Relaxed structures: amorphous Zn70Si23Hf7 oxide

A learned potential made each cell by melting and quenching, and DFT then relaxed it at 0 K.

A cell of the glass, with its volume free (Hf3O56Si10Zn30), relaxed in r2SCAN+rVV10:
99
Lattice="10.7333 0 0 0 10.7333 0 0 0 10.7333" pbc="T T T"
O 4.586 2.668 0.022
O 7.547 8.936 0.215
Zn 3.589 0.985 0.304
O 9.872 6.883 0.34
Si 3.986 4.119 0.413
O 1.432 9.217 0.605
O 2.54 6.882 0.697
O 4.463 10.101 0.712
Si 0.718 10.647 0.717
O 10.485 3.002 0.778
Zn 6.424 2.59 0.986
Zn 8.226 0.217 1.1
Zn 0.711 7.528 1.227
O 1.85 0.997 1.317
O 8.508 4.678 1.309
O 10.054 10.456 1.533
O 8.225 2.168 1.875
Si 9.36 3.387 1.878
O 4.214 4.561 1.959
Zn 3.889 6.463 1.971
Zn 9.078 6.356 2.066
Zn 7.141 8.513 2.062
O 5.338 1.879 2.445
Zn 5.103 10.647 2.509
O 7.007 10.316 2.603
O 0.064 6.982 3.011
O 7.523 7.01 3.055
O 4.767 7.661 3.13
Zn 2.545 0.951 3.318
O 10.01 3.789 3.314
Zn 10.081 10.603 3.438
Zn 7.072 1.516 3.461
Zn 4.71 3.491 3.675
O 3.651 10.029 3.67
O 0.802 1.016 3.996
O 8.795 1.049 4.232
Si 3.762 8.483 4.188
O 2.291 7.773 4.266
Si 0.618 7.702 4.378
O 3.28 2.408 4.48
O 0.082 9.212 4.545
Hf 6.297 6.693 4.621
Zn 0.384 2.665 4.793
O 6.199 2.731 4.789
Zn 9.726 5.177 4.776
O 4.938 5.277 4.773
O 7.742 4.965 4.879
O 4.694 8.222 5.512
O 0.079 6.821 5.643
Si 7.113 3.68 5.712
Si 8.563 0.985 5.817
Zn 0.877 10.706 5.771
O 10.591 3.986 6.007
Si 3.149 2.092 6.09
O 7.393 10.629 6.072
O 7.282 7.274 6.242
O 8.221 2.56 6.25
O 1.633 1.721 6.438
O 9.902 0.59 6.575
O 3.946 0.722 6.593
Zn 4.636 5.009 6.708
Zn 5.749 0.322 6.898
O 3.687 3.359 7.014
O 6.482 4.348 7.045
Zn 7.857 8.931 7.025
Zn 4.555 8.357 7.433
O 1.157 9.684 7.431
Zn 0.452 5.049 7.464
Zn 7.735 5.862 7.483
Zn 0.37 7.922 7.462
Zn 9.589 3.037 7.696
O 4.791 6.499 8.036
O 6.236 9.39 8.081
Zn 2.629 10.709 8.075
O 9.365 8.704 8.244
O 6.049 1.695 8.254
O 9.21 4.968 8.282
O 1.344 6.476 8.295
Zn 10.136 10.585 8.385
Zn 4.35 2.507 8.645
O 0.558 3.382 8.611
O 8.761 1.484 8.725
O 3.827 9.385 8.941
O 2.792 1.487 9.321
Si 7.302 1.826 9.284
O 7.143 6.351 9.4
Si 5.516 6.403 9.508
Zn 1.864 5.872 9.932
Zn 8.766 7.824 9.869
O 0.34 0.55 9.996
Hf 5.856 9.585 10.018
O 7.25 3.247 10.058
Zn 8.487 4.823 10.08
Hf 1.123 2.516 10.16
O 4.828 5.105 10.185
O 6.877 0.692 10.445
O 5.158 7.657 10.487
Zn 3.154 8.61 10.6
O 2.421 4.116 10.672

A cell of the glass, with its volume free (Hf3O57Si10Zn31), relaxed in r2SCAN+rVV10:
101
Lattice="10.9071 0 0 0 10.9071 0 0 0 10.9071" pbc="T T T"
O 8.398 0.29 0.041
O 4.521 8.112 0.007
O 4.931 4.229 0.376
Zn 4.04 6.235 0.438
Zn 2.107 3.434 0.584
Si 7.813 9.793 0.614
Zn 10.207 0.827 0.732
O 0.444 7.157 0.783
O 7.558 3.568 0.882
Zn 8.102 5.545 0.921
Si 10.693 5.699 1.057
O 6.285 9.961 1.161
O 0.564 10.248 1.238
O 6.606 6.537 1.308
O 0.699 4.416 1.442
Hf 4.325 9.786 1.369
Zn 10.521 8.578 1.812
O 8.72 9.419 1.939
O 9.569 5.957 2.207
O 3.05 8.413 2.207
O 9.6 1.651 2.321
Zn 4.561 3.997 2.338
O 2.829 3.198 2.42
O 4.236 6.054 2.47
Zn 7.886 2.862 2.59
O 3.443 0.083 2.668
Zn 1.612 10.231 2.894
Zn 8.384 0 3.133
Zn 6.28 6.012 3.143
Si 3.146 7.099 3.149
O 6.89 1.252 3.261
Zn 1.616 4.521 3.279
O 6.043 3.966 3.549
O 1.781 6.358 3.463
O 0.384 8.835 3.624
Zn 2.866 1.641 3.652
O 1.065 0.925 4.119
O 8.957 3.696 4.079
Zn 9.326 5.591 4.077
Hf 10.245 2.147 4.15
O 7.62 6.62 4.417
O 3.847 7.623 4.545
Hf 6.037 2.243 4.719
O 9.185 0.523 4.835
O 0.75 3.713 4.821
O 4.066 2.232 5.019
Si 0.182 8.173 5.076
O 10.406 6.722 5.208
Zn 0.236 0.107 5.723
O 5.921 0.161 5.883
O 1.619 8.043 5.926
Si 3.201 8.247 5.872
Si 7.42 6.721 6.031
O 3.553 9.837 6.035
O 10.417 9.259 6.094
O 6.038 7.593 6.189
Zn 7.881 0.433 6.316
O 10.378 2.22 6.328
O 7.231 2.36 6.251
Si 0.445 3.547 6.43
O 7.334 5.187 6.598
Zn 3.662 2.751 6.777
Zn 8.55 3.569 6.847
Si 4.716 10.66 6.856
O 8.423 7.494 7.037
O 10.335 4.613 7.143
Zn 10.138 6.518 7.212
O 3.724 7.511 7.242
O 1.774 3.268 7.323
O 0.893 0.242 7.561
Si 5.292 7.82 7.584
O 4.418 4.168 7.747
O 4.085 0.945 7.776
Zn 0.737 9.195 7.782
Zn 6.065 4.982 8.029
O 5.231 9.459 7.992
O 8.447 10.705 8.065
Zn 10.082 0.94 8.337
Zn 8.788 8.772 8.504
Zn 1.637 1.715 8.634
O 8.864 2.488 8.638
O 10.601 7.735 8.625
O 5.838 6.913 8.765
Zn 3.116 4.551 8.994
O 1.938 8.994 9.33
Zn 7.614 1.131 9.378
Zn 3.803 9.143 9.448
O 7.068 4.547 9.602
Zn 9.077 3.946 9.692
Zn 4.272 1.482 9.75
O 2.765 2.717 9.885
Zn 1.191 7.241 9.883
O 0.317 1.124 10.019
O 6.052 2.092 10.088
O 2.487 5.776 10.237
O 7.896 8.675 10.319
Zn 1.511 10.49 10.507
O 9.757 5.343 10.644
Zn 6.377 7.486 10.574
Si 6.323 3.598 10.704
O 3.602 10.774 10.668

A cell of the glass, with its volume free (Hf3O56Si10Zn30), relaxed in r2SCAN+rVV10:
99
Lattice="10.8119 0 0 0 10.8119 0 0 0 10.8119" pbc="T T T"
O 1.388 1.01 0.319
O 6.074 2.043 0.3
O 9.373 1.798 0.391
O 3.453 2.583 0.486
O 5.67 10.059 0.607
Zn 0.425 5.765 0.682
O 8.969 10.053 0.849
O 8.348 4.492 0.868
Zn 7.737 2.688 0.977
Zn 2.025 8.1 1.018
Zn 0.203 2.451 1.126
O 9.637 6.731 1.239
Zn 7.266 9.1 1.232
O 3.098 9.653 1.332
O 4.456 5.433 1.444
O 1.046 4.194 1.475
Zn 2.963 4.044 1.626
Zn 9.748 8.564 1.777
Zn 4.894 2.063 1.871
Si 4.618 9.797 1.853
Zn 1.507 10.782 1.907
O 0.663 9.099 2.275
Zn 8.552 5.485 2.56
O 2.05 6.839 2.579
O 5.192 8.47 2.589
O 4.676 0.335 2.784
O 0.615 1.5 2.8
O 6.886 2.963 2.818
Zn 3.951 6.859 2.947
Zn 5.65 4.578 3.009
O 4.077 3.427 3.133
O 8.047 8.782 3.06
Zn 1.006 5.222 3.224
O 6.86 6.01 3.198
O 9.928 4.85 3.698
Zn 1.242 8.348 3.933
Zn 8.879 10.266 3.972
O 7.64 0.837 4.254
Si 7.158 2.366 4.323
Hf 6.636 7.727 4.28
Si 0.418 1.349 4.388
Zn 5.306 0.351 4.597
O 1.978 4.777 4.729
O 4.739 6.871 4.703
O 10.513 10.762 4.759
Zn 3.273 3.395 4.891
O 2.563 9.516 4.912
O 1.973 1.348 4.989
O 5.719 2.25 5.086
O 10.577 2.662 5.064
O 8.116 3.447 5.116
Si 9.655 3.984 5.054
O 5.769 9.387 5.312
O 0.533 7.542 5.522
O 7.92 7.497 5.681
Zn 3.968 8.271 5.728
Si 2.504 0.063 5.841
Zn 1.264 5.776 6.084
O 10.025 4.996 6.302
O 3.999 0.324 6.395
Zn 9.554 7.079 6.351
O 3.548 3.466 6.745
Zn 5.17 2.591 6.964
Zn 1.026 8.773 7.015
Zn 5.998 10.231 6.959
O 1.529 10.665 7.175
O 3.002 8.303 7.477
O 6.204 1.158 7.803
O 6.473 3.752 7.885
O 5.523 6.477 7.919
O 9.631 2.493 7.985
O 1.646 5.779 8.006
Zn 7.883 1.973 8.073
Zn 9.528 4.345 8.097
O 10.568 7.661 8.061
Zn 2.693 3.955 8.32
Zn 3.439 10.037 8.288
Zn 0.326 1.267 8.355
Si 6.452 5.249 8.415
O 8.05 5.68 8.479
Zn 3.569 6.747 8.478
O 5.41 9.602 8.659
Si 0.575 6.603 8.962
O 1.768 2.459 9.088
Zn 5.953 7.99 9.42
O 10.379 10.718 9.419
O 7.815 0.431 9.639
O 3.673 0.647 9.596
O 10.317 5.501 9.599
O 3.616 4.975 9.685
Hf 5.816 0.571 9.831
O 6.192 5.306 10.129
Si 2.581 1.68 10.287
O 1.307 7.16 10.304
O 4.351 7.313 10.377
Si 9.238 0.306 10.457
Hf 8.358 6.039 10.502
Si 4.647 5.735 10.666
O 7.385 7.737 10.671

A cell of the glass, with its volume free (Hf3O56Si10Zn30), relaxed in r2SCAN+rVV10:
99
Lattice="10.7023 0 0 0 10.7023 0 0 0 10.7023" pbc="T T T"
O 8.667 4.381 0.023
Zn 5.434 10.684 0.048
Hf 0.361 8.872 0.169
O 7.388 10.443 0.197
Zn 4.929 7.65 0.362
Zn 0.127 2.287 0.595
O 1.165 4.103 0.57
O 9.973 10.501 0.646
O 10.502 6.967 0.724
O 3.567 6.249 0.856
O 6.279 6.332 0.853
Zn 8.093 6.892 0.859
O 1.585 1.2 1.312
Si 8.517 10.207 1.305
Hf 5.121 4.834 1.536
Si 8.376 3.996 1.586
O 6.811 3.483 1.716
Zn 3.424 1.66 1.808
O 8.622 8.628 1.849
O 5.269 0.51 1.939
O 9.425 2.789 1.932
Zn 2.664 7.486 2.118
O 4.299 8.666 2.131
O 3.712 3.473 2.201
O 1.133 8.727 2.171
O 8.585 5.407 2.342
Zn 1.879 4.047 2.358
Zn 6.742 1.696 2.612
Zn 10.281 7.516 2.599
O 8.132 0.328 2.669
Zn 1.339 10.603 2.813
Si 4.528 10.074 2.894
O 3.201 0.172 3.346
O 2.29 5.881 3.348
O 4.976 5.543 3.405
Zn 9.996 2.262 3.781
Zn 7.823 9.396 3.753
O 0.846 3.534 3.951
Zn 8.072 6.073 4.09
O 5.498 9.952 4.227
O 0.287 0.622 4.322
O 6.112 2.394 4.307
Si 3.647 5.682 4.285
O 9.995 6.715 4.256
O 7.173 7.721 4.293
Zn 0.634 5.362 4.515
Zn 5.411 8.051 4.914
O 8.648 2.72 4.993
Zn 5.059 0.956 5.145
O 3.785 7.064 5.157
O 9.053 9.778 5.244
Si 7.182 3.218 5.305
O 7.148 4.882 5.346
O 3.344 4.539 5.444
Zn 1.88 2.923 5.45
Si 10.478 10.477 5.637
O 3.342 1.771 5.837
Zn 10.56 7.607 5.896
O 0.792 9.27 6.075
O 1.176 6.137 6.247
Zn 7.843 8.96 6.543
O 6.467 2.814 6.736
Zn 4.744 3.773 6.72
Zn 6.558 6.21 6.667
O 6.12 8.073 6.798
O 10.362 0.682 6.97
O 0.646 3.07 7.026
O 8.936 7.331 7.045
O 4.888 0.225 7.118
Hf 3.127 6.339 7.119
Si 3.558 1.148 7.329
O 4.955 5.525 7.475
Zn 7.195 1.303 7.726
Zn 0.603 4.861 7.661
O 3.161 8.155 7.766
Si 10.438 2.005 7.904
Zn 4.85 9.073 7.891
O 7.675 10.256 7.916
O 2.34 0.434 8.037
Zn 1.602 9.274 7.97
O 8.894 2.501 8.085
O 3.987 2.548 8.171
O 2.27 5.301 8.583
Si 9.452 7.203 8.588
O 9.985 5.676 8.768
O 10.637 8.307 8.883
O 0.368 1.806 9.403
Zn 7.904 3.307 9.436
Zn 7.316 9.171 9.392
O 6.329 2.206 9.461
Si 4.76 2.578 9.64
O 8.25 7.505 9.65
O 5.339 9.012 9.798
Zn 2.025 0.736 10.028
O 2.005 9.483 10.142
O 4.558 4.004 10.339
Zn 2.73 4.941 10.345
O 4.015 1.345 10.423
Zn 10.512 5.246 10.593

A cell of the glass, with its volume free (Hf3O57Si10Zn31), relaxed in r2SCAN+rVV10:
101
Lattice="10.7594 0 0 0 10.7594 0 0 0 10.7594" pbc="T T T"
Si 10.179 3.182 0.017
Zn 1.808 2.246 0.173
Zn 1.214 7.279 0.152
O 10.679 1.617 0.345
O 0.791 3.997 0.34
O 4.724 8.555 0.324
O 5.834 2.949 0.594
Hf 9.879 10.543 0.822
Zn 8.732 7.434 0.868
Si 3.231 8.843 0.855
O 8.221 9.346 0.964
O 9.006 3.572 1.06
Hf 7.147 4.534 1.173
O 5.188 5.431 1.298
O 10.578 6.832 1.388
Zn 4.145 3.802 1.454
Zn 4.407 0.739 1.648
O 2.983 2.153 1.602
O 2.665 7.474 1.552
Zn 0.694 5.127 1.983
O 7.789 6.208 2.021
O 0.397 9.621 1.982
O 3.233 10.033 1.956
O 8.961 0.924 2.152
O 2.631 4.851 2.473
Zn 3.895 6.355 2.58
Zn 7.509 10.48 2.574
O 5.969 0.9 2.795
Zn 9.14 2.675 2.956
O 7.066 3.418 2.98
Zn 0.187 7.866 3.025
Zn 1.7 10.521 3.006
O 0.299 3.5 3.22
O 4.478 3.05 3.421
Si 5.954 2.37 3.544
Hf 2.266 3.032 3.495
Zn 7.059 7.067 3.542
O 5.094 7.375 3.707
O 7.525 8.966 3.854
O 1.949 1.125 4.225
O 0.487 6.279 4.239
O 10.151 8.873 4.516
O 8.398 0.308 4.805
Zn 10.391 4.582 4.818
O 8.9 3.37 4.911
O 2.838 7.869 4.937
Si 8.701 9.469 4.905
Si 4.453 8.202 4.983
O 4.692 9.831 5.031
O 6.097 2.074 5.132
O 8.111 6.344 5.086
O 2.582 3.964 5.207
Zn 2.206 5.874 5.155
Zn 6.366 0.148 5.265
Zn 7.39 4.49 5.403
Zn 4.428 3.23 5.716
Zn 9.941 7.071 5.654
Zn 9.2 1.751 5.856
O 5.619 4.643 6.028
Zn 1.728 0.907 6.114
Zn 7.099 7.508 6.363
O 5.16 7.663 6.365
O 8.327 8.967 6.421
Zn 1.83 8.227 6.628
O 10.495 5.175 6.741
O 0.222 1.818 6.832
O 3.455 1.842 6.89
Zn 4.169 10.514 6.874
O 2.56 6.325 7.055
O 5.968 0.154 7.243
O 0.013 8.02 7.234
O 2.336 10.046 7.199
Zn 5.19 5.898 7.357
O 8.559 0.908 7.452
Zn 0.3 3.605 7.59
O 7.121 6.267 7.823
Si 7.222 0.461 8.217
O 2.366 3.925 8.258
Zn 10.592 6.356 8.274
Zn 9.3 9.018 8.269
Si 3.121 2.442 8.366
Si 2.644 5.581 8.482
Zn 10.11 1.224 8.584
Zn 1.618 10.241 9.025
O 4.148 5.805 9.054
O 7.607 9.895 9.064
O 2.102 1.466 9.18
O 6.936 1.747 9.196
O 4.451 2.65 9.236
O 9.94 3.122 9.169
Si 7.682 6.384 9.313
O 1.437 6.135 9.4
O 9.176 7.103 9.399
O 10.418 10.257 9.476
O 7.614 4.954 10.04
Si 5.634 1.931 10.119
O 6.803 7.385 10.237
O 2.16 9.016 10.379
Zn 6.442 9.376 10.527
Zn 5.014 6.68 10.578
O 5.236 0.451 10.656

A cell of the glass, with its volume free (Hf3O56Si10Zn30), relaxed in r2SCAN+rVV10:
99
Lattice="10.6945 0 0 0 10.6945 0 0 0 10.6945" pbc="T T T"
Zn 2.389 2.643 0.016
O 5.977 0.202 0.224
O 9.465 3.872 0.21
Hf 3.785 6.806 0.247
O 8.146 7.48 0.579
O 4.298 2.645 0.653
O 1.433 4.12 0.667
O 3.825 8.786 0.848
O 10.422 6.217 1.016
Si 0.003 4.564 1.136
Zn 10.651 0.561 1.22
O 5.446 6.226 1.266
O 2.328 6.685 1.549
O 1.052 9.531 1.605
O 8.804 0.984 1.737
Zn 7.041 0.096 1.821
Zn 8.309 2.832 1.762
Si 4.633 2.368 2.213
O 7.348 4.294 2.423
Zn 0.758 7.712 2.421
O 6.143 1.778 2.468
Zn 7.888 7.894 2.483
O 10.313 4.144 2.656
Zn 4.524 8.718 2.71
Zn 2.109 0.011 2.788
O 6.467 9.228 2.822
O 3.528 1.416 2.901
O 0.618 1.286 3.054
O 4.644 3.784 3.074
Hf 5.834 5.474 3.077
O 9.695 8.281 3.113
Zn 2.577 5.888 3.331
O 4.346 6.927 3.585
Zn 9.519 0.967 3.709
Zn 8.784 4.809 3.722
O 7.462 6.472 3.829
Zn 0.859 3.015 3.915
O 3.343 9.687 4.013
O 1.315 7.104 4.249
Zn 6.785 2.151 4.277
O 8.619 2.581 4.29
O 2.075 4.385 4.383
Si 9.796 8.94 4.601
O 8.705 10.15 4.615
Zn 4.146 0.618 4.679
Zn 6.804 9.662 4.793
Zn 3.725 3.73 4.938
O 0.525 9.66 4.981
O 6.009 0.645 5.203
Zn 2.192 8.608 5.154
O 5.22 5.193 5.274
O 9.537 4.901 5.532
Zn 4.652 7.198 5.491
Zn 0.192 6.253 5.58
Zn 7.744 6.925 5.746
O 9.453 7.813 5.729
O 0.2 2.266 5.823
O 4.081 2.152 5.918
O 6.198 8.24 5.924
O 6.893 3.383 6.139
Zn 0.624 0.46 6.199
Hf 9.121 3.049 6.298
Si 6.073 4.719 6.611
O 3.233 7.84 6.661
O 8.225 1.148 6.894
Zn 6.052 1.644 6.902
O 7 5.885 7.174
O 0.758 7.245 7.301
O 2.162 0.128 7.379
Zn 3.036 1.757 7.401
O 4.91 4.254 7.648
O 2.602 5.521 7.718
Si 2.291 7.124 7.786
O 8.178 9.124 7.794
Zn 9.971 8.306 7.867
Zn 6.291 8.423 7.859
O 10.277 10.489 7.898
Si 8.652 10.689 7.947
O 9.076 3.583 8.251
O 5.656 10.269 8.449
Si 3.543 4.481 8.49
O 2.828 3.053 8.751
Zn 1.123 0.374 8.934
O 5.964 2.069 8.864
O 2.543 7.632 9.337
O 8.078 0.499 9.397
Si 6.444 0.632 9.437
O 9.218 6.005 9.375
Si 8.698 4.444 9.526
O 5.468 7.589 9.465
O 4.051 5.026 9.92
O 10.418 8.265 9.935
O 7.13 4.574 9.967
Zn 5.536 3.512 10.128
Zn 4.975 9.372 10.171
Zn 6.702 6.445 10.394
O 1.27 1.053 10.602
Si 9.561 7.065 10.583
Zn 1.556 8.731 10.665
